Relaxed structures: amorphous Zr51Pb49 oxide

A learned potential made each cell by melting and quenching, and DFT then relaxed it at 0 K.

A cell of the glass, with its volume free (O59Pb19Zr20), relaxed in r2SCAN+rVV10:
98
Lattice="11.9814 0 0 0 11.9814 0 0 0 11.9814" pbc="T T T"
Pb 9.827 8.182 0.367
Zr 3.672 1.668 0.597
O 5.671 1.698 0.609
O 1.712 8.196 0.955
Pb 6.496 8.62 0.99
Zr 2.918 9.902 1.21
Zr 7.239 0.588 1.443
O 0.542 0.729 1.531
O 6.255 10.808 1.66
O 3.547 11.861 1.74
O 9.34 4.817 1.946
O 10.815 9.716 1.891
Zr 10.8 11.662 2.022
O 8.382 7.974 2.132
O 2.834 2.379 2.242
Pb 7.183 4.471 2.184
O 7.714 2.403 2.288
O 8.976 0.202 2.572
O 10.994 7.034 2.56
Zr 0.463 8.417 2.658
O 4.183 9.284 2.663
O 1.488 10.306 2.671
Zr 1.901 0.412 3.117
Zr 5.081 11.097 3.44
O 6.447 0.612 3.602
Zr 10.176 4.488 3.716
O 1.774 7.291 3.692
Zr 9.425 7.784 3.839
O 10.175 2.458 3.997
Pb 2.369 3.777 3.962
O 11.704 11.766 4.019
O 0.23 4.472 4.093
Pb 3.954 7.691 4.243
Zr 8.181 1.747 4.252
O 8.125 4.024 4.362
O 3.388 11.719 4.426
O 1.509 1.854 4.461
O 11.37 8.746 4.528
O 8.906 9.562 4.817
O 5.704 9.85 4.838
O 10.085 6.095 4.938
O 7.699 7.305 4.946
Pb 0.406 6.512 5.324
Zr 10.587 10.538 5.295
Pb 11.571 1.66 5.507
O 9.365 0.326 5.602
Zr 7.143 9.134 5.926
Pb 7.007 5.434 5.978
O 3.098 8.728 5.971
O 7.326 1.869 6.116
Pb 2.27 10.903 6.455
Pb 4.988 0.967 6.918
O 11.288 10.473 7.074
O 7.614 10.675 7.173
O 6.249 7.975 7.251
Zr 8.302 0.634 7.401
O 2.731 1.279 7.423
Pb 4.059 8.163 7.844
O 8.059 5.376 7.988
O 3.971 10.49 8.152
Pb 11.874 3.057 8.397
O 9.103 2.205 8.631
O 4.744 2.464 8.68
Pb 11.585 6.635 8.704
O 6.644 0.719 8.759
O 9.914 8.105 8.993
Pb 11.015 10.087 9.219
O 9.195 11.537 9.177
Zr 2.858 1.869 9.322
O 1.887 3.699 9.335
O 10.696 4.649 9.313
Pb 7.864 7.324 9.417
O 1.659 0.08 9.523
Zr 8.63 4.144 9.474
Pb 4.835 4.73 9.469
O 1.913 8.964 9.456
Pb 7.118 10.548 9.667
O 11.479 1.604 10.038
Zr 3.031 10.639 9.969
O 6.759 3.591 10.159
Zr 5.932 1.783 10.411
Zr 9.516 1.181 10.523
O 4.16 0.482 10.568
O 0.554 6.604 10.706
O 8.73 5.732 10.847
O 3.409 6.13 10.86
Zr 2.202 7.691 10.994
O 4.127 3.168 11.056
O 9.287 3.024 11.24
O 7.612 0.624 11.327
Zr 0.589 0.46 11.381
O 3.797 9.275 11.401
O 1.962 1.895 11.45
Pb 1.931 4.468 11.459
O 8.055 9.27 11.513
O 1.708 10.808 11.737
O 10.547 0.028 11.944
Pb 10.505 4.814 11.964

A cell of the glass, with its volume free (O59Pb19Zr20), relaxed in r2SCAN+rVV10:
98
Lattice="11.9325 0 0 0 11.9325 0 0 0 11.9325" pbc="T T T"
Pb 2.832 5.626 0.296
Pb 7.115 11.051 0.311
O 4.848 6.632 0.536
O 9.265 7.555 0.464
O 2.101 7.735 0.569
Zr 9.574 5.561 0.739
Zr 11.085 11.021 0.689
O 11.528 9.044 0.898
O 6.334 8.968 1.013
O 9.19 10.884 1.016
O 7.59 5.736 1.39
Pb 1.575 1.781 1.584
Pb 3.055 10.302 1.907
Pb 7.839 7.842 2.189
O 3.268 3.213 2.416
Pb 0.676 7.362 2.382
O 11.675 11.888 2.413
O 2.318 5.718 2.474
Pb 5.089 2.103 2.644
O 10.189 4.982 2.568
O 2.583 0.321 2.981
O 0.587 2.873 3.246
O 2.145 8.755 3.312
Pb 4.052 7.203 3.37
Pb 10.499 1.728 3.551
Pb 6.31 10.711 3.719
Zr 2.133 4.165 3.929
Pb 11.507 10.088 3.861
O 4.826 0.646 4.454
O 5.762 3.091 4.515
Zr 10.587 5.242 4.517
O 5.273 9.065 4.607
O 0.591 5.256 4.838
O 3.788 5.292 4.83
O 6.752 6.244 4.899
O 10.236 11.611 4.857
Zr 2.727 0.515 5.014
O 8.206 9.433 4.964
O 9.894 7.06 5.072
O 0.927 11.312 5.082
O 2.702 2.606 5.193
O 8.118 1.235 5.36
Zr 5.598 4.798 5.626
Zr 7.936 7.589 5.721
O 9.574 4.193 5.83
Zr 6.101 1.53 5.913
O 10.981 2.048 5.897
Zr 8.618 11.156 6.027
O 6.467 11.262 6.018
O 3.461 10.851 6.087
Zr 11.637 0.301 6.524
Zr 5.028 9.597 6.544
O 7.041 3.486 6.688
Zr 9.056 2.479 6.817
O 1.667 0.885 6.894
O 10.613 9.915 6.978
O 3.605 8.26 7.067
Pb 1.823 9.718 7.092
Pb 10.979 7.691 7.15
O 6.521 8.24 7.19
O 4.625 2.044 7.277
O 9.652 0.377 7.42
Pb 2.502 2.805 7.446
O 4.986 5.135 7.542
O 8.798 7.104 7.532
O 7.208 1.293 7.847
O 8.148 10.185 7.951
Pb 3.21 6.401 8.164
O 5.073 10.772 8.356
O 11.783 11.847 8.59
Pb 5.959 3.268 8.67
O 9.614 2.902 8.785
Zr 7.649 8.24 8.923
Zr 10.061 10.668 8.905
Zr 6.919 11.602 8.931
Pb 10.014 5.056 9.31
O 2.244 10.395 9.301
O 9.605 8.588 9.549
O 0.635 7.987 9.922
Zr 4.018 11.472 9.937
O 8.686 11.772 10.039
O 2.641 1.018 10.07
O 3.694 7.653 10.077
O 6.703 6.953 10.218
O 6.775 9.622 10.229
O 5.735 0.518 10.34
Zr 0.948 11.911 10.263
O 11.207 10.302 10.578
Zr 2.169 8.841 10.81
Pb 9.375 1.866 10.852
O 8.811 4.501 11.096
Zr 10.883 8.133 11.141
Zr 5.395 8.223 11.259
O 4.14 9.95 11.275
O 11.439 0.886 11.437
O 11.11 6.067 11.392
Pb 6.366 5.05 11.687
O 1.565 10.752 11.92

A cell of the glass, with its volume free (O59Pb19Zr20), relaxed in r2SCAN+rVV10:
98
Lattice="11.9743 0 0 0 11.9743 0 0 0 11.9743" pbc="T T T"
O 6.1 4.119 0.238
O 7.739 7.003 0.316
O 11.617 11.467 0.293
Pb 2.838 9.348 0.74
Pb 2.704 1.529 1.028
Pb 11.327 5.454 0.994
Zr 7.712 4.984 1.195
O 5.781 8.699 1.614
Pb 10.319 2.282 1.792
O 10.864 9.469 1.78
O 0.663 1.212 2.197
O 9.619 6.002 2.235
Pb 8.462 8.043 2.339
Zr 11.748 11.253 2.315
O 1.695 10.458 2.444
O 8.444 3.592 2.466
O 6.874 6.038 2.636
Pb 5.726 10.862 3.005
O 10.133 0.401 3.146
Pb 5.092 7.197 3.13
O 4.665 0.935 3.279
O 11.03 3.68 3.421
Pb 1.075 2.556 3.868
Zr 9.445 4.97 4.095
O 3.996 9.762 4.083
Pb 7.515 2.013 4.243
Pb 11.402 8.153 4.367
O 11.832 10.538 4.355
O 8.859 6.997 4.456
Zr 2.044 10.313 4.487
O 6.391 8.457 4.594
O 2.346 0.364 4.854
O 8.081 3.942 5.127
Zr 10.273 11.796 5.142
Zr 4.275 1.133 5.205
O 1.535 8.415 5.153
O 8.996 10.23 5.15
O 11.927 1.34 5.284
Zr 8.226 8.427 5.732
O 5.233 11.457 5.749
O 10.631 5.3 5.78
O 5.838 2.284 5.861
Zr 5.121 9.436 5.916
O 8.965 1.15 6.076
O 10.379 8.211 6.425
Pb 0.675 4.378 6.468
O 1.861 10.678 6.645
Zr 1.242 0.636 6.801
O 3.052 1.859 6.881
O 3.908 8.386 6.98
O 8.131 6.853 7.083
O 6.749 9.195 7.096
O 11.131 11.778 7.101
Pb 7.055 3.995 7.165
Pb 1.752 8.598 7.379
Zr 10.136 6.482 7.486
Pb 6.81 0.239 7.581
O 0.045 2.512 7.677
Zr 10.08 1.523 7.833
O 0.087 5.78 7.965
O 9.06 3.271 8.099
Pb 6.12 7.138 8.193
Pb 9.868 9.963 8.45
O 4.474 0.158 8.748
O 6.197 2.193 8.675
Zr 4.007 2.305 8.724
O 8.837 0.258 8.88
O 1.416 0.65 8.956
O 2.428 3.516 9.164
O 9.141 5.647 9.21
O 10.656 7.698 9.18
O 5.04 4.065 9.642
Zr 0.721 2.663 9.713
O 10.654 1.971 9.858
Pb 0.631 6.573 9.948
O 7.27 7.806 9.91
O 11.356 10.661 9.895
Zr 9.682 3.851 10.049
O 11.701 4.37 10.414
Zr 4.755 11.728 10.631
Zr 6.262 2.657 10.731
Zr 9.098 7.126 10.673
Zr 0.996 11.577 10.684
O 4.234 1.851 10.794
O 5.182 9.816 10.927
O 8.267 2.72 10.978
Pb 8.936 0.409 11.081
O 9.232 9.224 11.057
O 6.511 0.6 11.167
O 1.197 9.46 11.24
O 4.64 6.883 11.273
O 1.15 1.614 11.371
Pb 3.931 4.827 11.377
Zr 6.047 8.136 11.598
O 9.36 5.069 11.741
Zr 11.088 9.407 11.735
O 11.004 7.301 11.774
O 2.962 11.488 11.766
